Relaxed structures from a DFT study of Mn on Ru's site at the basal ⟨a⟩ edge dislocation in Ru (P63/mmc)

They can include metastable forms and reference structures, such as a clean host or a free molecule. Learned potentials proposed many of the starting structures, and made any amorphous part.

The defect in the dipole's cell (MnRu743), relaxed in PBEsol with the first 500 atoms held:
744
Lattice="41.8698 0 0 0.0729 25.5336 2.3305 0 0 9.3219" pbc="T T T"
Ru 9.901 5.577 0.554
Ru 4.471 1.298 0.74
Ru 15.733 1.311 0.733
Ru 7.262 1.406 0.698
Ru 10.095 1.443 0.69
Ru 12.938 1.419 0.696
Ru 4.173 5.471 0.749
Ru 16.022 5.474 0.738
Ru 7.103 5.578 0.681
Ru 13.245 5.621 0.669
Ru 26.88 0.746 0.822
Ru 29.653 0.678 0.839
Ru 32.44 0.684 0.839
Ru 35.215 0.752 0.82
Ru 24.102 0.865 0.804
Ru 37.989 0.869 0.803
Ru 21.319 1.009 0.784
Ru 40.768 1.008 0.784
Ru 1.676 1.15 0.764
Ru 18.534 1.159 0.763
Ru 29.698 4.915 0.788
Ru 32.416 4.92 0.789
Ru 26.981 4.971 0.786
Ru 35.134 4.976 0.785
Ru 24.264 5.072 0.781
Ru 37.849 5.077 0.781
Ru 21.541 5.201 0.775
Ru 40.57 5.202 0.775
Ru 1.43 5.335 0.768
Ru 18.815 5.339 0.767
Ru 8.628 3.496 1.405
Ru 11.547 3.532 1.365
Ru 0.19 3.17 1.537
Ru 20.036 3.173 1.536
Ru 2.963 3.311 1.514
Ru 17.249 3.324 1.504
Ru 5.788 3.47 1.456
Ru 14.428 3.473 1.461
Ru 36.436 7.144 1.549
Ru 38.963 11.541 1.546
Ru 28.304 2.821 1.577
Ru 31.051 2.791 1.58
Ru 33.801 2.825 1.576
Ru 25.554 2.906 1.566
Ru 36.548 2.911 1.566
Ru 22.799 3.031 1.552
Ru 39.3 3.033 1.553
Ru 39.115 7.257 1.551
Ru 20.35 7.39 1.56
Ru 41.782 7.389 1.557
Ru 2.553 7.53 1.575
Ru 17.712 7.539 1.58
Ru 5.15 7.698 1.622
Ru 15.136 7.723 1.636
Ru 41.578 11.687 1.561
Ru 2.316 11.837 1.58
Ru 17.971 11.848 1.583
Ru 4.92 11.984 1.602
Ru 15.368 11.998 1.605
Ru 7.533 12.089 1.621
Ru 10.146 12.115 1.636
Ru 12.755 12.094 1.623
Ru 41.43 16 1.55
Ru 2.19 16.139 1.56
Ru 4.835 16.262 1.568
Ru 7.493 16.35 1.574
Ru 15.468 16.273 1.569
Ru 10.153 16.38 1.577
Ru 12.812 16.356 1.575
Ru 7.663 7.888 1.708
Ru 12.62 7.874 1.74
Ru 10.159 7.818 1.769
Ru 11.422 5.6 2.842
Ru 8.68 5.588 2.918
Ru 8.665 1.425 3.028
Ru 11.523 1.447 3.008
Ru 14.332 1.374 3.049
Ru 5.598 5.536 3.048
Ru 25.491 0.802 3.143
Ru 36.601 0.806 3.144
Ru 22.711 0.936 3.125
Ru 39.378 0.937 3.123
Ru 0.287 1.079 3.105
Ru 19.927 1.083 3.104
Ru 3.072 1.224 3.084
Ru 17.135 1.235 3.081
Ru 5.876 1.366 3.051
Ru 31.057 4.91 3.119
Ru 33.775 4.941 3.117
Ru 25.622 5.018 3.114
Ru 36.492 5.023 3.114
Ru 22.904 5.135 3.109
Ru 39.209 5.138 3.109
Ru 0.062 5.268 3.103
Ru 20.179 5.269 3.102
Ru 2.804 5.402 3.094
Ru 17.424 5.408 3.087
Ru 14.637 5.551 3.055
Ru 39.031 9.393 3.096
Ru 41.662 9.532 3.106
Ru 2.405 9.682 3.123
Ru 17.877 9.694 3.126
Ru 41.514 13.845 3.095
Ru 2.259 13.991 3.11
Ru 4.883 14.128 3.126
Ru 15.413 14.139 3.127
Ru 7.516 14.218 3.138
Ru 12.781 14.225 3.141
Ru 10.149 14.255 3.145
Ru 41.309 18.143 3.099
Ru 2.106 18.274 3.105
Ru 18.208 18.285 3.106
Ru 4.784 18.389 3.108
Ru 15.529 18.399 3.109
Ru 7.47 18.469 3.11
Ru 10.157 18.503 3.111
Ru 12.845 18.476 3.11
Ru 38.25 22.219 3.148
Ru 41.029 22.362 3.119
Ru 1.918 22.499 3.104
Ru 18.419 22.509 3.104
Ru 4.67 22.621 3.091
Ru 15.664 22.633 3.09
Ru 7.418 22.709 3.08
Ru 10.166 22.745 3.076
Ru 12.916 22.717 3.08
Ru 28.269 0.706 3.165
Ru 31.045 0.668 3.172
Ru 33.83 0.711 3.159
Ru 4.992 9.849 3.151
Ru 15.295 9.866 3.158
Ru 7.577 9.971 3.202
Ru 10.145 9.992 3.228
Ru 12.716 9.982 3.209
Ru 10.095 3.496 3.707
Ru 12.965 3.523 3.729
Ru 4.374 3.387 3.818
Ru 15.847 3.402 3.819
Ru 7.219 3.535 3.766
Ru 6.004 24.78 3.836
Ru 14.339 24.794 3.835
Ru 8.776 24.852 3.818
Ru 11.563 24.857 3.816
Ru 29.679 2.797 3.911
Ru 32.426 2.8 3.909
Ru 26.929 2.857 3.902
Ru 35.174 2.863 3.902
Ru 24.178 2.965 3.89
Ru 37.924 2.969 3.89
Ru 21.42 3.101 3.875
Ru 40.679 3.101 3.876
Ru 1.574 3.241 3.858
Ru 18.645 3.248 3.851
Ru 35.094 7.098 3.878
Ru 37.776 7.198 3.88
Ru 21.679 7.32 3.885
Ru 40.451 7.322 3.884
Ru 1.236 7.458 3.894
Ru 19.028 7.463 3.896
Ru 3.858 7.61 3.922
Ru 16.419 7.627 3.931
Ru 40.271 11.614 3.884
Ru 1.012 11.762 3.901
Ru 3.618 11.914 3.922
Ru 16.671 11.926 3.925
Ru 6.225 12.043 3.942
Ru 14.065 12.057 3.946
Ru 40.121 15.926 3.873
Ru 0.873 16.07 3.886
Ru 3.511 16.205 3.895
Ru 16.792 16.215 3.895
Ru 6.163 16.311 3.901
Ru 14.141 16.321 3.902
Ru 8.823 16.374 3.906
Ru 11.482 16.376 3.906
Ru 39.795 20.197 3.889
Ru 0.649 20.329 3.881
Ru 3.369 20.455 3.876
Ru 16.955 20.466 3.876
Ru 6.086 20.557 3.871
Ru 8.803 20.618 3.868
Ru 11.521 20.618 3.868
Ru 14.239 20.567 3.871
Ru 36.747 24.236 3.919
Ru 39.541 24.381 3.892
Ru 0.451 24.524 3.873
Ru 19.899 24.53 3.872
Ru 3.228 24.663 3.855
Ru 17.116 24.674 3.852
Ru 6.408 7.809 3.983
Ru 13.884 7.835 4.021
Ru 8.841 12.116 3.961
Ru 11.449 12.112 3.962
Ru 8.9 7.882 4.086
Ru 11.399 7.853 4.086
Ru 10.269 5.571 5.209
Ru 13.051 5.58 5.301
Ru 21.319 1.009 5.445
Ru 40.768 1.008 5.445
Ru 1.677 1.151 5.426
Ru 18.533 1.158 5.423
Ru 4.471 1.296 5.399
Ru 15.732 1.314 5.398
Ru 7.263 1.408 5.362
Ru 10.099 1.441 5.35
Ru 12.938 1.415 5.354
Ru 29.699 4.918 5.45
Ru 32.417 4.917 5.449
Ru 26.981 4.971 5.446
Ru 35.133 4.976 5.447
Ru 24.264 5.072 5.442
Ru 37.85 5.078 5.442
Ru 21.542 5.2 5.436
Ru 40.57 5.203 5.437
Ru 1.424 5.335 5.429
Ru 18.805 5.34 5.428
Ru 4.2 5.466 5.408
Ru 16.055 5.485 5.403
Ru 6.974 5.611 5.356
Ru 37.711 9.328 5.423
Ru 40.349 9.462 5.431
Ru 1.101 9.605 5.444
Ru 19.177 9.613 5.447
Ru 40.21 13.77 5.416
Ru 0.951 13.918 5.433
Ru 3.57 14.062 5.449
Ru 39.986 18.074 5.423
Ru 0.77 18.21 5.434
Ru 3.444 18.335 5.437
Ru 16.87 18.346 5.438
Ru 6.126 18.435 5.439
Ru 14.188 18.442 5.44
Ru 8.813 18.493 5.441
Ru 11.502 18.498 5.441
Ru 0.54 22.431 5.442
Ru 19.799 22.439 5.442
Ru 3.295 22.563 5.428
Ru 17.041 22.574 5.428
Ru 6.044 22.671 5.416
Ru 8.793 22.734 5.408
Ru 11.54 22.739 5.406
Ru 14.29 22.681 5.415
Ru 26.879 0.745 5.482
Ru 29.655 0.68 5.501
Ru 32.442 0.682 5.499
Ru 35.215 0.753 5.481
Ru 24.102 0.865 5.465
Ru 37.99 0.869 5.463
Ru 3.703 9.761 5.466
Ru 16.585 9.782 5.469
Ru 6.28 9.925 5.505
Ru 14.003 9.938 5.516
Ru 16.725 14.076 5.45
Ru 6.198 14.183 5.463
Ru 8.833 14.246 5.474
Ru 14.098 14.19 5.466
Ru 11.465 14.251 5.474
Ru 39.644 22.291 5.46
Ru 8.864 9.995 5.552
Ru 11.425 9.997 5.553
Ru 8.654 3.524 6.037
Ru 5.778 3.46 6.131
Ru 11.563 3.492 6.06
Ru 14.411 3.491 6.104
Ru 10.173 24.868 6.145
Ru 28.303 2.821 6.237
Ru 31.052 2.791 6.241
Ru 33.8 2.825 6.238
Ru 25.555 2.905 6.227
Ru 36.549 2.911 6.227
Ru 22.8 3.03 6.213
Ru 39.301 3.033 6.214
Ru 0.189 3.17 6.199
Ru 20.034 3.174 6.195
Ru 2.968 3.313 6.171
Ru 17.253 3.323 6.17
Ru 36.436 7.144 6.209
Ru 39.115 7.258 6.212
Ru 20.35 7.39 6.219
Ru 41.782 7.389 6.219
Ru 2.556 7.528 6.234
Ru 17.717 7.541 6.242
Ru 38.963 11.541 6.207
Ru 41.578 11.687 6.222
Ru 2.316 11.837 6.241
Ru 17.971 11.849 6.244
Ru 41.43 15.999 6.211
Ru 2.19 16.139 6.221
Ru 4.835 16.262 6.229
Ru 7.493 16.349 6.235
Ru 15.468 16.273 6.23
Ru 10.152 16.38 6.238
Ru 12.812 16.356 6.235
Ru 38.414 20.13 6.224
Ru 41.158 20.264 6.215
Ru 2.01 20.394 6.209
Ru 18.316 20.404 6.209
Ru 4.727 20.509 6.204
Ru 15.597 20.52 6.204
Ru 7.445 20.594 6.2
Ru 10.162 20.626 6.198
Ru 12.879 20.6 6.2
Ru 38.146 24.308 6.234
Ru 21.291 24.456 6.213
Ru 40.931 24.453 6.213
Ru 1.84 24.595 6.194
Ru 18.507 24.604 6.193
Ru 4.617 24.726 6.174
Ru 15.727 24.736 6.174
Ru 7.388 24.823 6.159
Ru 12.949 24.831 6.153
Ru 5.148 7.696 6.282
Ru 15.139 7.734 6.302
Ru 4.92 11.984 6.263
Ru 15.369 11.998 6.266
Ru 7.533 12.088 6.28
Ru 10.145 12.115 6.297
Ru 12.755 12.094 6.286
Ru 35.341 24.166 6.268
Ru 10.139 7.82 6.431
Ru 7.669 7.877 6.381
Ru 12.633 7.89 6.387
Ru 8.727 5.606 7.514
Ru 11.46 5.591 7.553
Ru 3.073 1.223 7.745
Ru 17.135 1.237 7.741
Ru 5.872 1.363 7.715
Ru 8.673 1.441 7.674
Ru 11.529 1.432 7.689
Ru 14.325 1.382 7.705
Ru 5.578 5.539 7.727
Ru 14.614 5.551 7.693
Ru 7.418 22.709 7.742
Ru 10.167 22.744 7.737
Ru 12.915 22.716 7.74
Ru 28.265 0.705 7.822
Ru 31.051 0.667 7.833
Ru 33.826 0.711 7.824
Ru 25.493 0.8 7.807
Ru 36.601 0.808 7.803
Ru 22.712 0.935 7.785
Ru 39.378 0.937 7.785
Ru 0.286 1.079 7.766
Ru 19.926 1.083 7.765
Ru 31.057 4.91 7.78
Ru 33.775 4.941 7.779
Ru 25.622 5.018 7.775
Ru 36.492 5.023 7.775
Ru 22.904 5.135 7.77
Ru 39.209 5.138 7.77
Ru 0.06 5.268 7.764
Ru 20.178 5.269 7.763
Ru 2.807 5.401 7.752
Ru 17.427 5.41 7.752
Ru 39.031 9.393 7.757
Ru 41.662 9.532 7.768
Ru 2.405 9.682 7.783
Ru 17.878 9.694 7.788
Ru 4.992 9.846 7.812
Ru 15.296 9.871 7.82
Ru 41.515 13.844 7.756
Ru 2.259 13.991 7.771
Ru 4.883 14.127 7.786
Ru 15.413 14.14 7.789
Ru 7.516 14.219 7.8
Ru 12.781 14.225 7.801
Ru 10.149 14.255 7.806
Ru 41.309 18.143 7.761
Ru 2.105 18.275 7.767
Ru 18.207 18.285 7.767
Ru 4.785 18.389 7.769
Ru 15.53 18.399 7.77
Ru 7.469 18.47 7.771
Ru 10.158 18.503 7.772
Ru 12.845 18.476 7.771
Ru 38.255 22.221 7.804
Ru 41.028 22.362 7.781
Ru 1.919 22.499 7.765
Ru 18.419 22.508 7.765
Ru 4.671 22.622 7.751
Ru 15.664 22.633 7.752
Ru 7.572 9.978 7.861
Ru 10.147 9.992 7.889
Ru 12.711 9.979 7.872
Ru 7.233 3.523 8.403
Ru 10.09 3.501 8.373
Ru 12.978 3.547 8.415
Ru 21.419 3.101 8.536
Ru 40.678 3.101 8.538
Ru 1.576 3.241 8.517
Ru 18.647 3.249 8.515
Ru 4.365 3.387 8.488
Ru 15.836 3.402 8.469
Ru 35.094 7.1 8.539
Ru 37.776 7.197 8.541
Ru 21.679 7.32 8.545
Ru 40.451 7.322 8.545
Ru 40.271 11.614 8.545
Ru 40.12 15.926 8.534
Ru 0.873 16.071 8.547
Ru 39.789 20.197 8.549
Ru 0.649 20.33 8.542
Ru 3.37 20.455 8.537
Ru 16.956 20.466 8.537
Ru 6.086 20.557 8.532
Ru 8.803 20.615 8.529
Ru 11.521 20.622 8.529
Ru 14.238 20.566 8.532
Ru 0.45 24.524 8.534
Ru 19.899 24.531 8.533
Ru 3.229 24.663 8.515
Ru 17.116 24.675 8.513
Ru 6.003 24.781 8.498
Ru 8.778 24.85 8.479
Ru 14.338 24.793 8.495
Ru 11.565 24.858 8.479
Ru 29.678 2.797 8.571
Ru 32.425 2.8 8.572
Ru 26.929 2.857 8.563
Ru 35.175 2.863 8.563
Ru 24.178 2.964 8.551
Ru 37.923 2.969 8.551
Ru 1.237 7.458 8.554
Ru 19.03 7.463 8.559
Ru 3.858 7.607 8.583
Ru 16.42 7.631 8.595
Ru 1.012 11.762 8.562
Ru 3.618 11.912 8.583
Ru 16.671 11.928 8.587
Ru 6.224 12.047 8.604
Ru 8.841 12.112 8.62
Ru 11.449 12.118 8.625
Ru 14.064 12.053 8.607
Ru 3.511 16.204 8.556
Ru 16.792 16.216 8.557
Ru 6.163 16.312 8.562
Ru 14.141 16.32 8.564
Ru 8.823 16.373 8.567
Ru 11.483 16.377 8.567
Ru 36.747 24.234 8.578
Ru 39.541 24.382 8.554
Ru 6.411 7.811 8.66
Ru 13.888 7.837 8.66
Ru 8.905 7.877 8.739
Ru 11.405 7.865 8.753
Ru 37.71 9.328 10.084
Ru 40.349 9.461 10.092
Ru 1.102 9.605 10.105
Ru 19.177 9.613 10.107
Ru 3.701 9.763 10.126
Ru 16.581 9.779 10.133
Ru 40.21 13.77 10.077
Ru 0.951 13.918 10.094
Ru 3.57 14.063 10.11
Ru 16.725 14.075 10.112
Ru 6.198 14.181 10.124
Ru 8.833 14.248 10.134
Ru 11.465 14.249 10.136
Ru 14.098 14.192 10.126
Ru 39.985 18.074 10.086
Ru 0.77 18.21 10.094
Ru 3.444 18.335 10.098
Ru 16.87 18.346 10.099
Ru 6.126 18.434 10.101
Ru 14.188 18.444 10.101
Ru 8.813 18.495 10.102
Ru 11.502 18.497 10.102
Ru 39.642 22.291 10.123
Ru 0.54 22.431 10.102
Ru 19.8 22.439 10.104
Ru 3.295 22.563 10.089
Ru 17.041 22.575 10.089
Ru 6.044 22.671 10.077
Ru 8.793 22.735 10.068
Ru 11.541 22.739 10.069
Ru 14.289 22.68 10.076
Ru 6.283 9.923 10.167
Ru 14.004 9.938 10.177
Ru 8.863 10.001 10.21
Ru 11.424 9.991 10.218
Ru 4.617 24.724 10.837
Ru 15.725 24.739 10.833
Ru 7.392 24.823 10.816
Ru 12.953 24.833 10.817
Ru 10.167 24.869 10.807
Ru 38.411 20.131 10.888
Ru 41.159 20.264 10.876
Ru 2.01 20.394 10.87
Ru 18.316 20.404 10.87
Ru 4.728 20.509 10.865
Ru 15.597 20.52 10.865
Ru 7.445 20.593 10.861
Ru 10.162 20.626 10.859
Ru 12.88 20.6 10.861
Ru 35.346 24.169 10.926
Ru 38.145 24.309 10.896
Ru 21.292 24.456 10.874
Ru 40.932 24.453 10.874
Ru 1.84 24.595 10.855
Ru 18.506 24.604 10.854
Ru 31.041 15.54 1.437
Mn 28.509 15.563 1.445
Ru 31.062 7.034 1.546
Ru 25.691 7.14 1.548
Ru 28.375 7.063 1.546
Ru 33.75 7.066 1.547
Ru 28.44 11.32 1.517
Ru 31.068 11.283 1.511
Ru 33.703 11.317 1.518
Ru 25.812 11.401 1.529
Ru 36.337 11.406 1.531
Ru 23.189 11.539 1.546
Ru 33.639 15.555 1.458
Ru 25.957 15.664 1.503
Ru 36.224 15.686 1.506
Ru 23.354 15.845 1.533
Ru 38.815 15.85 1.534
Ru 23.014 7.255 1.551
Ru 20.577 11.692 1.563
Ru 20.743 16.004 1.551
Ru 18.113 16.149 1.562
Ru 28.59 17.603 2.899
Ru 31.079 17.724 2.886
Ru 33.549 17.654 2.937
Ru 31.075 13.42 3.022
Ru 33.686 13.447 3.039
Ru 28.466 13.463 3.014
Ru 26.091 17.812 3.024
Ru 36.07 17.836 3.037
Ru 28.34 4.938 3.118
Ru 28.409 9.183 3.082
Ru 31.067 9.159 3.079
Ru 33.727 9.186 3.083
Ru 25.753 9.268 3.088
Ru 36.385 9.271 3.089
Ru 23.11 9.39 3.096
Ru 20.483 9.535 3.108
Ru 25.854 13.54 3.053
Ru 36.299 13.549 3.055
Ru 23.253 13.691 3.075
Ru 38.904 13.695 3.077
Ru 20.648 13.848 3.096
Ru 18.036 14.002 3.112
Ru 23.509 17.997 3.076
Ru 38.664 18.003 3.084
Ru 20.874 18.149 3.1
Ru 23.965 22.216 3.147
Ru 21.186 22.365 3.123
Ru 26.808 22.04 3.212
Ru 35.439 22.072 3.187
Ru 29.649 22.038 3.254
Ru 32.564 22.009 3.28
Ru 29.79 15.534 3.747
Ru 29.755 11.287 3.842
Ru 32.387 11.29 3.844
Ru 32.353 15.539 3.768
Ru 27.225 15.598 3.788
Ru 34.938 15.608 3.813
Ru 29.718 7.039 3.876
Ru 32.406 7.042 3.877
Ru 27.032 7.096 3.877
Ru 24.351 7.193 3.88
Ru 27.126 11.351 3.851
Ru 35.021 11.351 3.855
Ru 24.497 11.464 3.869
Ru 37.651 11.471 3.869
Ru 21.882 11.614 3.884
Ru 19.273 11.77 3.904
Ru 24.642 15.757 3.851
Ru 37.517 15.771 3.852
Ru 22.049 15.927 3.873
Ru 19.429 16.078 3.887
Ru 25.161 20.053 3.914
Ru 37.018 20.066 3.911
Ru 22.415 20.198 3.89
Ru 19.678 20.338 3.882
Ru 25.487 24.223 3.919
Ru 22.685 24.381 3.895
Ru 28.164 19.937 4.009
Ru 34.244 19.921 3.962
Ru 28.279 24.12 3.963
Ru 31.116 24.091 3.967
Ru 33.954 24.125 3.956
Ru 30.943 19.963 4.106
Ru 29.817 17.681 5.225
Ru 32.317 17.651 5.235
Ru 27.338 17.694 5.304
Ru 34.81 17.723 5.336
Ru 27.08 9.218 5.415
Ru 29.738 9.162 5.411
Ru 32.398 9.161 5.412
Ru 35.057 9.223 5.416
Ru 24.43 9.324 5.423
Ru 21.795 9.461 5.431
Ru 29.769 13.424 5.355
Ru 32.377 13.419 5.359
Ru 27.159 13.481 5.373
Ru 34.994 13.491 5.377
Ru 24.554 13.613 5.396
Ru 37.602 13.618 5.396
Ru 21.951 13.77 5.416
Ru 19.342 13.926 5.435
Ru 24.806 17.912 5.391
Ru 37.361 17.922 5.396
Ru 22.195 18.075 5.424
Ru 19.543 18.218 5.434
Ru 25.373 22.135 5.498
Ru 36.843 22.145 5.5
Ru 22.574 22.291 5.466
Ru 28.251 22.006 5.582
Ru 31.121 22.037 5.609
Ru 33.997 21.997 5.552
Ru 31.071 15.543 6.089
Ru 28.506 15.553 6.113
Ru 33.64 15.563 6.118
Ru 31.063 7.033 6.207
Ru 25.691 7.139 6.209
Ru 28.375 7.062 6.207
Ru 33.75 7.065 6.208
Ru 23.013 7.254 6.212
Ru 28.44 11.313 6.177
Ru 31.071 11.282 6.173
Ru 33.704 11.316 6.179
Ru 25.81 11.401 6.191
Ru 36.337 11.405 6.192
Ru 23.188 11.538 6.207
Ru 20.577 11.692 6.224
Ru 25.931 15.671 6.162
Ru 36.227 15.683 6.167
Ru 23.349 15.845 6.195
Ru 38.816 15.85 6.195
Ru 20.74 16.004 6.212
Ru 18.113 16.149 6.223
Ru 23.797 20.13 6.23
Ru 21.041 20.269 6.216
Ru 24.084 24.303 6.237
Ru 26.584 19.984 6.259
Ru 35.619 19.996 6.271
Ru 29.693 24.087 6.309
Ru 32.552 24.108 6.29
Ru 26.887 24.162 6.268
Ru 32.536 19.945 6.398
Ru 29.794 19.932 6.473
Ru 31.06 17.714 7.547
Ru 33.554 17.646 7.612
Ru 28.605 17.661 7.584
Ru 28.409 9.185 7.744
Ru 31.067 9.157 7.741
Ru 33.727 9.185 7.744
Ru 25.753 9.267 7.749
Ru 36.385 9.271 7.75
Ru 28.466 13.442 7.696
Ru 31.073 13.422 7.683
Ru 33.685 13.446 7.698
Ru 25.856 13.543 7.715
Ru 36.299 13.549 7.717
Ru 23.254 13.691 7.737
Ru 38.905 13.695 7.738
Ru 26.092 17.814 7.684
Ru 36.069 17.833 7.696
Ru 23.514 18.001 7.742
Ru 38.666 18.001 7.743
Ru 28.34 4.938 7.779
Ru 23.11 9.39 7.757
Ru 20.484 9.536 7.768
Ru 20.648 13.849 7.757
Ru 18.036 14.002 7.773
Ru 20.873 18.148 7.759
Ru 23.97 22.213 7.814
Ru 21.183 22.366 7.782
Ru 32.587 22.036 7.913
Ru 26.791 22.062 7.854
Ru 35.429 22.062 7.862
Ru 29.668 22 7.951
Ru 29.787 15.54 8.438
Ru 32.353 15.533 8.43
Ru 29.718 7.041 8.537
Ru 32.406 7.041 8.538
Ru 27.032 7.095 8.539
Ru 24.351 7.194 8.541
Ru 27.124 11.348 8.517
Ru 29.755 11.29 8.507
Ru 32.386 11.289 8.506
Ru 35.021 11.353 8.516
Ru 24.498 11.466 8.529
Ru 37.651 11.47 8.53
Ru 21.882 11.614 8.546
Ru 27.229 15.595 8.483
Ru 34.934 15.61 8.474
Ru 24.646 15.761 8.51
Ru 37.518 15.769 8.515
Ru 22.049 15.927 8.534
Ru 19.43 16.078 8.548
Ru 19.679 20.337 8.543
Ru 19.274 11.77 8.564
Ru 27.972 19.912 8.649
Ru 34.113 19.955 8.638
Ru 25.199 20.061 8.578
Ru 37.045 20.061 8.57
Ru 22.406 20.199 8.552
Ru 28.28 24.118 8.621
Ru 31.121 24.09 8.628
Ru 33.955 24.127 8.621
Ru 25.485 24.226 8.584
Ru 22.685 24.379 8.555
Ru 31.311 19.958 8.762
Ru 29.801 17.632 9.905
Ru 32.308 17.65 9.903
Ru 29.754 13.44 10.025
Ru 32.373 13.426 10.019
Ru 27.176 13.507 10.046
Ru 34.993 13.488 10.037
Ru 27.347 17.665 9.992
Ru 34.804 17.722 9.981
Ru 24.81 17.907 10.049
Ru 27.08 9.22 10.077
Ru 29.737 9.161 10.072
Ru 32.397 9.163 10.073
Ru 35.057 9.222 10.078
Ru 24.429 9.324 10.083
Ru 21.794 9.461 10.093
Ru 24.557 13.615 10.054
Ru 37.601 13.62 10.058
Ru 21.953 13.771 10.078
Ru 19.343 13.926 10.096
Ru 37.36 17.924 10.057
Ru 22.196 18.075 10.083
Ru 19.544 18.218 10.096
Ru 22.572 22.29 10.124
Ru 28.238 21.987 10.222
Ru 33.984 22.01 10.237
Ru 25.385 22.134 10.17
Ru 36.852 22.145 10.153
Ru 31.125 22.031 10.266
Ru 26.611 19.981 10.94
Ru 35.639 19.992 10.914
Ru 23.794 20.128 10.887
Ru 21.043 20.269 10.877
Ru 26.894 24.154 10.934
Ru 24.084 24.302 10.898
Ru 29.688 24.103 10.95
Ru 32.543 24.091 10.966
Ru 29.755 19.939 11.08
Ru 32.486 19.926 11.124
